Relaxed structures from a DFT study of Hg on Al's site in Al2O3 (R-3c)

They can include metastable forms and reference structures, such as a clean host or a free molecule. Learned potentials proposed many of the starting structures, and made any amorphous part.

A periodic cell (Al75HgO114, charge +1, net moment 2 μB), relaxed in HSE06:
190
Lattice="4.7529 10.9763 -4.3267 7.1293 -9.6043 -4.3267 -11.8822 -1.372 -4.3267" pbc="T T T"
O -0.731 -1.486 -11.896
O 1.647 0.115 -11.907
O -0.918 1.374 -11.904
Al -0.003 -0.002 -11.062
Al 0.005 -2.745 -10.573
Al -2.376 1.373 -10.574
Al 2.376 1.372 -10.585
O -1.642 -5.368 -9.729
O -3.828 -4.113 -9.731
O 0.923 -4.116 -9.73
O -1.645 -2.854 -9.735
O 3.104 -2.855 -9.736
O -4.021 -1.26 -9.74
O 0.727 -1.26 -9.742
O 5.479 -1.26 -9.737
O -1.455 0.001 -9.737
O 3.298 0.001 -9.743
O -4.022 1.26 -9.732
O 0.728 1.259 -9.743
O 5.48 1.26 -9.742
O -1.648 2.855 -9.736
O 3.102 2.856 -9.743
O -3.829 4.111 -9.73
O 0.922 4.116 -9.742
O -1.65 5.375 -9.73
Al -4.76 -5.476 -8.883
Al 0.005 -5.482 -8.884
Al -2.374 -1.373 -8.898
Al 2.375 -1.372 -8.915
Al 7.129 -1.369 -8.898
Al -4.746 2.744 -8.888
Al 0 2.745 -8.915
Al 4.753 2.744 -8.915
Al -2.375 6.853 -8.884
Al -4.753 -8.221 -8.396
Al -2.376 -4.117 -8.411
Al 2.373 -4.117 -8.413
Al -4.735 0.008 -8.41
Al -0.009 -0.003 -8.425
Al 4.76 -0.006 -8.425
Al 9.506 0.001 -8.411
Al -2.376 4.119 -8.413
Al 2.377 4.125 -8.425
Al -4.763 8.227 -8.396
O -0.924 -9.607 -7.58
O -3.101 -8.344 -7.58
O -0.729 -6.753 -7.577
O -5.486 -6.747 -7.562
O -3.299 -5.484 -7.569
O 1.454 -5.488 -7.569
O -5.486 -4.23 -7.568
O -0.729 -4.232 -7.57
O 4.015 -4.222 -7.567
O -3.097 -2.636 -7.572
O 1.639 -2.637 -7.576
O 6.399 -2.627 -7.574
O -5.63 -1.394 -7.577
O -0.921 -1.372 -7.574
O 3.831 -1.378 -7.58
O 8.583 -1.364 -7.572
O -3.099 -0.113 -7.574
O 1.649 -0.122 -7.595
O 6.401 -0.111 -7.574
O -5.456 1.495 -7.563
O -0.733 1.487 -7.58
O 4.033 1.489 -7.595
O 8.782 1.485 -7.57
O -3.288 2.749 -7.567
O 1.446 2.749 -7.595
O 6.216 2.738 -7.576
O -5.477 4.004 -7.567
O -0.727 4.015 -7.576
O 4.031 4.007 -7.58
O 8.778 4.004 -7.569
O -7.853 5.597 -7.568
O -3.104 5.6 -7.569
O 1.648 5.599 -7.574
O -5.674 6.855 -7.562
O -0.925 6.864 -7.57
O -3.108 8.123 -7.577
Al 2.376 1.372 -6.828
Al -7.13 -6.862 -6.726
Al -2.377 -6.857 -6.736
Al 2.375 -6.859 -6.726
Al -4.735 -2.762 -6.726
Al -0.014 -2.751 -6.733
Al 4.756 -2.745 -6.732
Al 9.512 -2.72 -6.726
Al -7.082 1.427 -6.69
Al -2.38 1.369 -6.732
Al 7.142 1.364 -6.733
Al -4.751 5.489 -6.726
Al 0 5.504 -6.733
Al 4.751 5.492 -6.732
Al -2.374 9.603 -6.736
Al -2.387 -1.381 -6.258
Al 2.359 -1.42 -6.284
Al 7.141 -1.376 -6.258
Al -0.033 2.782 -6.284
Al 4.802 2.753 -6.284
Al 2.374 6.873 -6.258
Al 2.375 -9.599 -6.246
Al -4.757 -5.492 -6.246
Al 0 -5.49 -6.247
Al 4.732 -5.474 -6.245
Al -7.093 -1.383 -6.211
Al -9.515 2.781 -6.211
Al -4.73 2.755 -6.245
Al 7.127 6.835 -6.245
Al -2.378 6.861 -6.247
O 3.203 0.069 -5.519
O 0.834 1.307 -5.519
O 3.091 2.74 -5.519
O 3.103 -8.119 -5.403
O 0.92 -6.861 -5.41
O 5.661 -6.856 -5.403
O -1.649 -5.601 -5.411
O 3.097 -5.6 -5.404
O 7.843 -5.587 -5.378
O -8.776 -4.018 -5.403
O -4.026 -4.008 -5.408
O 0.725 -4.008 -5.406
O 5.474 -4.004 -5.403
O -6.204 -2.755 -5.403
O -1.458 -2.748 -5.413
O 3.293 -2.748 -5.407
O -8.781 -1.48 -5.435
O -4.025 -1.489 -5.405
O 0.725 -1.492 -5.413
O 5.499 -1.503 -5.413
O -6.384 0.117 -5.378
O -1.675 0.105 -5.413
O -8.587 1.369 -5.435
O -3.828 1.377 -5.403
O 5.681 1.374 -5.413
O -6.392 2.641 -5.403
O -1.651 2.638 -5.407
O -4.022 4.233 -5.404
O 0.722 4.234 -5.413
O 5.486 4.227 -5.407
O -1.458 5.492 -5.406
O 3.304 5.514 -5.413
O 5.483 6.743 -5.403
O 0.725 6.752 -5.413
O 3.099 8.346 -5.405
O 0.917 9.607 -5.409
Al 4.745 -8.23 -4.557
Al -2.379 -4.118 -4.571
Al 2.372 -4.122 -4.561
Al -0.075 -0.058 -4.568
Al -9.506 0 -4.571
Al -4.739 0 -4.556
Al 4.84 -0.036 -4.568
Al -2.38 4.123 -4.561
Al 2.363 4.21 -4.568
Al 4.745 8.22 -4.556
Al 2.378 -6.862 -4.086
Al -0.002 -2.764 -4.084
Al 4.747 -2.756 -4.085
Al -4.754 -2.744 -4.084
Al -7.12 1.366 -4.069
Al -2.385 1.382 -4.085
Al -0.017 5.5 -4.084
Al 4.765 5.49 -4.085
Hg 2.376 1.372 -4.022
O 4.025 -1.247 -3.256
O -0.717 1.254 -3.256
O 3.82 4.109 -3.256
O 1.648 -5.388 -3.241
O -0.925 -4.121 -3.247
O 3.829 -4.12 -3.24
O -3.111 -2.861 -3.245
O 1.645 -2.883 -3.236
O -5.477 -1.262 -3.242
O -0.77 -1.288 -3.25
O 1.341 -0.194 -3.203
O -3.298 0.005 -3.241
O -5.477 1.264 -3.235
O 4.25 1.259 -3.203
O -3.106 2.86 -3.24
O 1.537 3.052 -3.203
O -0.943 4.132 -3.236
O 1.645 5.426 -3.25
Al -2.401 -1.379 -2.4
Al 2.399 -1.441 -2.363
Al -0.072 2.759 -2.363
Al -0.028 -0.026 -1.885
O 0.916 -1.391 -1.052
O -1.66 -0.11 -1.076
O 0.731 1.484 -1.109

A periodic cell (Al75HgO114, charge -1), relaxed in HSE06:
190
Lattice="4.7529 10.9763 -4.3267 7.1293 -9.6043 -4.3267 -11.8822 -1.372 -4.3267" pbc="T T T"
O -0.725 -1.497 -11.879
O 1.643 0.112 -11.896
O -0.91 1.404 -11.856
Al -0.013 -0.007 -11.064
Al -0.007 -2.741 -10.576
Al -2.376 1.364 -10.576
Al 2.368 1.366 -10.578
O -1.653 -5.373 -9.728
O -3.833 -4.114 -9.729
O 0.922 -4.11 -9.729
O -1.65 -2.856 -9.72
O 3.104 -2.854 -9.742
O -4.025 -1.259 -9.72
O 0.727 -1.263 -9.729
O 5.47 -1.265 -9.732
O -1.454 -0.001 -9.72
O 3.293 -0.002 -9.737
O -4.023 1.26 -9.729
O 0.727 1.255 -9.728
O 5.46 1.264 -9.731
O 3.103 2.847 -9.735
O -1.654 2.853 -9.729
O -3.834 4.115 -9.742
O 0.914 4.098 -9.749
O -1.655 5.367 -9.741
Al -4.754 -5.487 -8.902
Al -0.003 -5.479 -8.897
Al -2.376 -1.372 -8.889
Al 2.376 -1.374 -8.902
Al 7.122 -1.369 -8.876
Al -4.751 2.744 -8.902
Al -0.007 2.736 -8.897
Al 4.755 2.746 -8.893
Al -2.396 6.842 -8.895
Al 9.506 0 -8.519
Al -4.751 -8.233 -8.411
Al -2.379 -4.117 -8.414
Al 2.375 -4.115 -8.418
Al -4.752 0.002 -8.414
Al 0.002 -0.002 -8.414
Al 4.752 0.001 -8.411
Al -2.377 4.113 -8.418
Al 2.381 4.07 -8.412
Al -4.755 8.233 -8.414
O -0.935 -9.606 -7.573
O -3.103 -8.343 -7.571
O -5.482 -6.749 -7.575
O -0.751 -6.729 -7.576
O -3.302 -5.494 -7.581
O 1.448 -5.48 -7.573
O -5.487 -4.232 -7.586
O -0.731 -4.216 -7.561
O 4.025 -4.209 -7.579
O -3.101 -2.631 -7.561
O 1.655 -2.637 -7.586
O 6.397 -2.638 -7.568
O -5.662 -1.375 -7.561
O -0.924 -1.37 -7.561
O 3.833 -1.374 -7.575
O 8.573 -1.368 -7.552
O -3.104 -0.115 -7.561
O 1.656 -0.113 -7.581
O -5.483 1.49 -7.581
O -0.736 1.474 -7.561
O 4.024 1.484 -7.571
O 8.788 1.492 -7.552
O 1.45 2.714 -7.576
O 6.211 2.738 -7.569
O -3.297 2.752 -7.586
O -5.479 4.006 -7.575
O -0.731 3.993 -7.573
O 4.034 3.993 -7.573
O 8.776 4.011 -7.568
O 1.657 5.482 -7.56
O -3.121 5.59 -7.579
O -0.965 6.828 -7.583
O -5.667 6.858 -7.568
O -3.108 8.121 -7.572
O 6.368 -0.118 -7.529
O -7.834 5.573 -7.529
Al -7.13 -6.868 -6.731
Al -2.387 -6.86 -6.73
Al 2.365 -6.864 -6.737
Al -4.749 -2.761 -6.735
Al 0.012 -2.733 -6.735
Al 4.76 -2.742 -6.731
Al 9.506 -2.729 -6.737
Al -7.123 1.381 -6.73
Al -2.392 1.377 -6.735
Al 2.382 1.362 -6.73
Al 7.142 1.364 -6.737
Al -4.758 5.492 -6.731
Al 0.009 5.479 -6.737
Al 4.75 5.485 -6.727
Al -2.377 9.608 -6.727
Al -4.765 -5.506 -6.268
Al -0.005 -5.488 -6.254
Al 4.753 -5.485 -6.255
Al -7.127 -1.368 -6.254
Al 2.398 -1.374 -6.268
Al 0.003 2.739 -6.254
Al 4.762 2.739 -6.252
Al -9.507 2.754 -6.252
Al -4.762 2.763 -6.268
Al -2.379 6.858 -6.254
Al 7.132 6.858 -6.254
Al 2.373 -9.599 -6.215
Al -2.376 -1.372 -6.238
Al 7.136 -1.368 -6.249
Al 2.374 6.854 -6.215
O -4.047 -4.032 -5.461
O 0.763 -1.489 -5.461
O -3.845 1.405 -5.461
O 3.092 -8.095 -5.39
O 0.911 -6.847 -5.399
O 5.675 -6.849 -5.405
O -1.652 -5.616 -5.415
O 3.105 -5.594 -5.414
O 7.858 -5.595 -5.411
O -8.773 -4.009 -5.414
O 0.739 -4.01 -5.411
O 5.483 -4.006 -5.416
O -6.218 -2.752 -5.411
O -1.463 -2.744 -5.369
O 3.309 -2.745 -5.414
O -8.762 -1.482 -5.399
O -4.021 -1.477 -5.369
O 5.485 -1.488 -5.402
O -6.414 0.122 -5.415
O -1.645 0.105 -5.369
O 3.123 0.114 -5.422
O -8.591 1.377 -5.408
O 0.936 1.377 -5.415
O 5.679 1.373 -5.402
O -6.413 2.647 -5.422
O -1.65 2.645 -5.411
O 3.112 2.635 -5.408
O -4.03 4.238 -5.414
O 0.721 4.212 -5.399
O 5.485 4.224 -5.411
O -1.461 5.485 -5.414
O 3.304 5.468 -5.404
O 0.712 6.724 -5.39
O 5.49 6.741 -5.405
O 3.115 8.236 -5.292
O 0.822 9.648 -5.292
Al -2.412 -4.18 -4.567
Al 2.401 -4.124 -4.568
Al -9.505 -0.003 -4.566
Al 0.073 0.001 -4.567
Al 4.763 -0.002 -4.57
Al -4.79 0.062 -4.567
Al -2.382 4.141 -4.568
Al 2.373 4.117 -4.566
Al 4.759 -8.228 -4.549
Al 4.754 8.224 -4.549
Al 2.377 -6.863 -4.088
Al -4.82 -2.772 -4.106
Al 0.057 -2.789 -4.106
Al 4.755 -2.744 -4.091
Al -7.171 1.391 -4.085
Al -2.366 1.444 -4.105
Al 2.415 1.398 -4.085
Al 0.002 5.489 -4.088
Al 4.752 5.487 -4.084
O 3.849 -4.126 -3.252
O -3.281 -3.179 -3.277
O 1.699 -2.878 -3.256
O -0.359 -1.252 -3.277
O -3.489 0.315 -3.277
O -3.11 2.909 -3.256
O 1.65 -5.381 -3.245
O -0.924 -4.12 -3.242
O -5.481 -1.256 -3.242
O 4.036 -1.258 -3.246
O 1.553 0.065 -3.233
O -5.586 1.312 -3.233
O -0.723 1.259 -3.242
O 4.054 1.271 -3.25
O 1.654 2.868 -3.246
O -0.918 4.119 -3.245
O 3.832 4.114 -3.244
O 1.652 5.381 -3.243
Hg -2.376 -1.372 -2.867
Al 2.38 -1.36 -2.41
Al 0.004 2.743 -2.401
Al 0.007 0 -1.888
O 0.95 -1.374 -1.063
O 0.742 1.499 -1.077
O -1.561 -0.049 -0.965

A periodic cell (Al75HgO114, charge +1, net moment 2 μB), relaxed in DD-r2SCAN (32.2% exact exchange):
190
Lattice="4.7188 10.8976 -4.2966 7.0782 -9.5354 -4.2966 -11.797 -1.3622 -4.2966" pbc="T T T"
O -0.727 -1.475 -11.814
O 1.634 0.113 -11.824
O -0.911 1.363 -11.821
Al -0.003 -0.002 -10.985
Al 0.004 -2.726 -10.501
Al -2.36 1.363 -10.502
Al 2.358 1.362 -10.513
O -1.631 -5.33 -9.662
O -3.802 -4.084 -9.664
O 0.914 -4.087 -9.663
O -1.634 -2.833 -9.668
O 3.081 -2.834 -9.669
O -3.993 -1.252 -9.672
O 0.721 -1.251 -9.675
O 5.439 -1.252 -9.67
O -1.446 0 -9.67
O 3.272 0.001 -9.675
O -3.993 1.252 -9.665
O 0.722 1.251 -9.675
O 5.44 1.251 -9.675
O -1.637 2.834 -9.669
O 3.08 2.834 -9.675
O -3.803 4.081 -9.663
O 0.913 4.086 -9.675
O -1.639 5.337 -9.663
Al 2.358 -1.363 -8.852
Al -0.002 2.725 -8.852
Al 4.718 2.724 -8.852
Al -4.727 -5.437 -8.821
Al 0.004 -5.443 -8.822
Al -2.358 -1.364 -8.835
Al 7.077 -1.36 -8.835
Al -4.713 2.724 -8.826
Al -2.358 6.803 -8.822
Al -2.36 -4.088 -8.353
Al 2.355 -4.088 -8.356
Al -4.701 0.008 -8.353
Al -0.01 -0.003 -8.367
Al 4.725 -0.006 -8.367
Al 9.437 0.001 -8.353
Al -2.36 4.089 -8.356
Al 2.36 4.096 -8.367
Al -4.72 -8.163 -8.339
Al -4.729 8.167 -8.339
O -0.917 -9.538 -7.528
O -3.08 -8.284 -7.528
O -5.448 -6.699 -7.51
O -0.725 -6.705 -7.525
O -3.275 -5.445 -7.517
O 1.444 -5.449 -7.517
O -5.448 -4.2 -7.516
O -0.725 -4.202 -7.518
O 3.985 -4.191 -7.515
O -3.076 -2.618 -7.519
O 1.626 -2.619 -7.523
O 6.352 -2.609 -7.522
O -5.59 -1.384 -7.524
O -0.914 -1.362 -7.521
O 3.802 -1.368 -7.527
O 8.521 -1.354 -7.519
O -3.077 -0.111 -7.522
O 1.636 -0.12 -7.541
O 6.353 -0.11 -7.521
O -5.419 1.483 -7.51
O -0.728 1.476 -7.527
O 4.003 1.477 -7.541
O 8.718 1.474 -7.518
O -3.264 2.729 -7.515
O 1.436 2.729 -7.541
O 6.171 2.718 -7.523
O -5.439 3.975 -7.515
O -0.723 3.986 -7.523
O 4.001 3.978 -7.527
O 8.714 3.975 -7.517
O -7.798 5.556 -7.516
O -3.083 5.559 -7.517
O 1.635 5.558 -7.521
O -5.633 6.805 -7.51
O -0.918 6.814 -7.518
O -3.087 8.065 -7.525
Al 2.358 1.362 -6.783
Al -7.08 -6.813 -6.68
Al -2.361 -6.809 -6.688
Al 2.357 -6.81 -6.679
Al -4.702 -2.742 -6.68
Al -0.015 -2.732 -6.685
Al 4.721 -2.725 -6.685
Al 9.442 -2.701 -6.68
Al -2.363 1.359 -6.685
Al 7.09 1.354 -6.685
Al -4.718 5.449 -6.679
Al -0.001 5.464 -6.685
Al 4.716 5.452 -6.685
Al -2.358 9.534 -6.688
Al -7.032 1.415 -6.643
Al 2.357 -9.531 -6.204
Al -4.723 -5.453 -6.204
Al -0.001 -5.451 -6.205
Al 4.698 -5.435 -6.203
Al -7.043 -1.372 -6.17
Al -2.37 -1.371 -6.215
Al 2.342 -1.409 -6.241
Al 7.089 -1.367 -6.216
Al -4.698 2.734 -6.203
Al 4.766 2.734 -6.241
Al -9.448 2.76 -6.17
Al -0.034 2.762 -6.241
Al -2.362 6.811 -6.205
Al 2.356 6.823 -6.215
Al 7.075 6.786 -6.203
O 3.177 0.07 -5.474
O 0.83 1.299 -5.474
O 3.067 2.717 -5.474
O 3.08 -8.061 -5.367
O 0.912 -6.812 -5.373
O 5.619 -6.807 -5.366
O -1.638 -5.56 -5.373
O 3.075 -5.559 -5.367
O -8.713 -3.989 -5.366
O -3.998 -3.981 -5.371
O 0.72 -3.98 -5.368
O 5.434 -3.976 -5.366
O -6.162 -2.735 -5.366
O -1.449 -2.728 -5.376
O 3.268 -2.728 -5.369
O -8.718 -1.469 -5.398
O -3.997 -1.478 -5.368
O 0.72 -1.48 -5.375
O 5.459 -1.491 -5.376
O -1.663 0.103 -5.376
O -8.527 1.359 -5.398
O -3.803 1.367 -5.366
O 5.639 1.364 -5.375
O -6.347 2.623 -5.366
O -1.639 2.619 -5.369
O -3.994 4.202 -5.367
O 0.716 4.202 -5.375
O 5.445 4.195 -5.369
O -1.449 5.452 -5.369
O 3.278 5.474 -5.376
O 0.72 6.704 -5.376
O 5.443 6.695 -5.366
O 3.076 8.285 -5.368
O 0.909 9.537 -5.371
O 7.786 -5.546 -5.343
O -6.339 0.115 -5.343
Al 4.71 -8.172 -4.526
Al -2.363 -4.088 -4.539
Al 2.354 -4.093 -4.529
Al -0.077 -0.059 -4.535
Al -9.439 0 -4.539
Al -4.706 -0.001 -4.524
Al 4.806 -0.036 -4.535
Al -2.364 4.093 -4.529
Al 2.345 4.181 -4.535
Al 4.71 8.161 -4.524
Al 2.361 -6.813 -4.059
Al -4.721 -2.725 -4.057
Al -0.003 -2.745 -4.056
Al 4.713 -2.736 -4.058
Al -2.368 1.372 -4.058
Al -0.018 5.46 -4.056
Al 4.73 5.45 -4.058
Al -7.07 1.357 -4.042
Hg 2.358 1.362 -4.001
O 1.635 -5.35 -3.219
O -0.919 -4.092 -3.225
O 3.801 -4.09 -3.218
O 1.632 -2.861 -3.214
O -3.09 -2.84 -3.223
O -5.439 -1.253 -3.22
O -0.765 -1.279 -3.227
O 3.994 -1.239 -3.234
O 1.336 -0.188 -3.182
O -3.274 0.005 -3.219
O -0.712 1.245 -3.234
O -5.439 1.255 -3.213
O 4.211 1.251 -3.182
O -3.085 2.838 -3.218
O 1.527 3.022 -3.182
O -0.936 4.102 -3.214
O 3.792 4.079 -3.234
O 1.632 5.387 -3.227
Al -2.384 -1.369 -2.383
Al 2.381 -1.43 -2.347
Al -0.071 2.739 -2.347
Al -0.028 -0.027 -1.874
O -1.649 -0.109 -1.069
O 0.726 1.472 -1.101
O 0.908 -1.381 -1.046

A periodic cell (Al75HgO114, net moment 1 μB), relaxed in DD-r2SCAN (32.2% exact exchange):
190
Lattice="4.7188 10.8976 -4.2966 7.0782 -9.5354 -4.2966 -11.797 -1.3622 -4.2966" pbc="T T T"
O -0.724 -1.475 -11.833
O 1.634 0.118 -11.829
O -0.913 1.363 -11.828
Al 0.001 -0.002 -10.999
Al 0.005 -2.72 -10.512
Al -2.357 1.361 -10.512
Al 2.356 1.365 -10.505
O -1.632 -5.344 -9.67
O -3.808 -4.099 -9.681
O 0.915 -4.084 -9.671
O -1.643 -2.851 -9.698
O 3.088 -2.842 -9.673
O 5.435 -1.254 -9.656
O -3.985 -1.245 -9.674
O 0.767 -1.241 -9.726
O -1.432 0.004 -9.701
O 3.274 0.005 -9.666
O -4.001 1.26 -9.682
O 0.727 1.261 -9.674
O -1.638 2.831 -9.67
O 3.081 2.827 -9.661
O -3.806 4.085 -9.672
O 0.912 4.087 -9.665
O -1.642 5.328 -9.667
O 5.435 1.257 -9.649
Al -4.725 -5.449 -8.832
Al 0.006 -5.448 -8.832
Al -2.321 -1.364 -8.843
Al 2.37 -1.367 -8.843
Al 7.076 -1.363 -8.831
Al -4.718 2.727 -8.833
Al -0.001 2.726 -8.832
Al 4.719 2.725 -8.825
Al -2.398 6.786 -8.831
Al -4.719 -8.171 -8.353
Al -2.355 -4.114 -8.379
Al 2.369 -4.094 -8.363
Al -4.738 0.002 -8.376
Al 0.033 0.005 -8.391
Al 9.436 0 -8.364
Al -2.355 4.09 -8.364
Al 2.364 4.068 -8.353
Al -4.727 8.175 -8.354
Al 4.723 0.003 -8.347
O -0.785 -1.43 -7.7
O -3.162 -2.658 -7.596
O -3.066 -0.013 -7.604
O -0.925 -9.531 -7.512
O -3.086 -8.279 -7.514
O -5.444 -6.703 -7.518
O -0.726 -6.7 -7.513
O -3.276 -5.454 -7.52
O 1.45 -5.454 -7.526
O -5.459 -4.211 -7.523
O -0.719 -4.209 -7.529
O 4.002 -4.196 -7.522
O 1.673 -2.621 -7.53
O 6.36 -2.613 -7.521
O -5.653 -1.361 -7.531
O 3.815 -1.361 -7.519
O 8.524 -1.362 -7.529
O 1.654 -0.107 -7.528
O 6.36 -0.109 -7.519
O -5.444 1.472 -7.518
O -0.708 1.479 -7.529
O 4 1.473 -7.511
O 8.715 1.473 -7.531
O -3.277 2.745 -7.524
O 1.451 2.724 -7.514
O 6.167 2.723 -7.519
O -5.444 3.975 -7.518
O -0.719 3.98 -7.524
O 3.999 3.97 -7.515
O 8.716 3.974 -7.524
O 1.634 5.548 -7.515
O -7.8 5.557 -7.529
O -3.087 5.554 -7.523
O -5.635 6.804 -7.531
O -0.928 6.805 -7.513
O -3.1 8.059 -7.508
Al -7.08 -6.815 -6.685
Al -2.363 -6.812 -6.678
Al 2.358 -6.81 -6.678
Al -4.79 -2.739 -6.673
Al 0.043 -2.735 -6.73
Al 4.726 -2.723 -6.685
Al 9.441 -2.721 -6.695
Al -7.083 1.365 -6.677
Al -2.342 1.427 -6.694
Al 2.367 1.361 -6.68
Al 7.085 1.361 -6.69
Al -4.722 5.448 -6.687
Al -0.005 5.45 -6.678
Al 4.724 5.435 -6.672
Al -2.385 9.536 -6.664
Al 2.344 -9.546 -6.195
Al -4.724 -5.452 -6.208
Al 0.003 -5.452 -6.203
Al 4.724 -5.448 -6.207
Al -7.095 -1.363 -6.198
Al 2.37 -1.361 -6.216
Al 7.085 -1.36 -6.205
Al -9.439 2.729 -6.206
Al -4.722 2.723 -6.208
Al 0.014 2.732 -6.205
Al 4.724 2.721 -6.206
Al -2.361 6.816 -6.207
Al 2.369 6.806 -6.197
Al 7.072 6.802 -6.21
Hg -2.373 -1.357 -6.026
O 3.083 -8.071 -5.38
O 0.917 -6.815 -5.369
O 5.633 -6.806 -5.368
O -1.636 -5.584 -5.361
O 3.093 -5.57 -5.371
O 7.799 -5.555 -5.37
O -8.742 -3.986 -5.369
O -4.005 -3.971 -5.376
O 0.779 -4.003 -5.384
O 5.44 -3.977 -5.373
O -6.263 -2.784 -5.386
O 3.28 -2.724 -5.373
O -8.729 -1.473 -5.371
O 0.719 -1.473 -5.389
O 5.447 -1.473 -5.372
O -6.404 0.131 -5.359
O 3.085 0.11 -5.372
O -8.54 1.373 -5.364
O -3.795 1.353 -5.378
O 0.944 1.381 -5.362
O 5.632 1.359 -5.373
O -6.356 2.617 -5.369
O 3.094 2.62 -5.365
O -1.633 2.673 -5.38
O -3.997 4.196 -5.371
O 0.728 4.204 -5.369
O 5.443 4.193 -5.368
O 3.273 5.442 -5.362
O -1.441 5.461 -5.37
O 0.727 6.706 -5.378
O 5.442 6.694 -5.37
O 3.081 8.285 -5.383
O 0.915 9.532 -5.377
O -1.31 -2.932 -5.329
O -4.339 -1.487 -5.32
O -1.503 0.326 -5.322
Al 4.719 -8.172 -4.54
Al -2.385 -4.145 -4.502
Al 2.383 -4.099 -4.539
Al -9.443 0.002 -4.532
Al -4.781 0.033 -4.509
Al 0.075 0.014 -4.501
Al 4.716 -0.005 -4.534
Al -2.357 4.111 -4.535
Al 2.362 4.088 -4.53
Al 4.718 8.169 -4.541
Al 2.36 -6.816 -4.058
Al 4.711 -2.724 -4.064
Al -7.104 1.37 -4.055
Al 2.377 1.379 -4.057
Al 4.719 5.446 -4.056
Al 0.005 5.452 -4.057
Al 0.03 -2.761 -4.046
Al -4.784 -2.718 -4.038
Al -2.348 1.396 -4.031
O -3.088 -2.829 -3.256
O -0.726 -1.255 -3.255
O -3.274 -0.009 -3.254
O 1.64 -5.346 -3.219
O -0.909 -4.108 -3.19
O 3.805 -4.091 -3.226
O 1.645 -2.84 -3.223
O 3.981 -1.252 -3.234
O -5.481 -1.246 -3.166
O 1.457 0.005 -3.22
O -5.454 1.258 -3.22
O -0.708 1.269 -3.186
O 3.993 1.256 -3.218
O -3.083 2.843 -3.219
O 1.641 2.842 -3.219
O -0.91 4.093 -3.219
O 3.806 4.088 -3.218
O 1.639 5.341 -3.224
Al -2.362 -1.365 -2.397
Al 2.359 -1.367 -2.381
Al 0.008 2.737 -2.374
Al -0.004 0.012 -1.9
O 0.902 -1.361 -1.084
O -1.642 -0.111 -1.086
O 0.725 1.478 -1.067
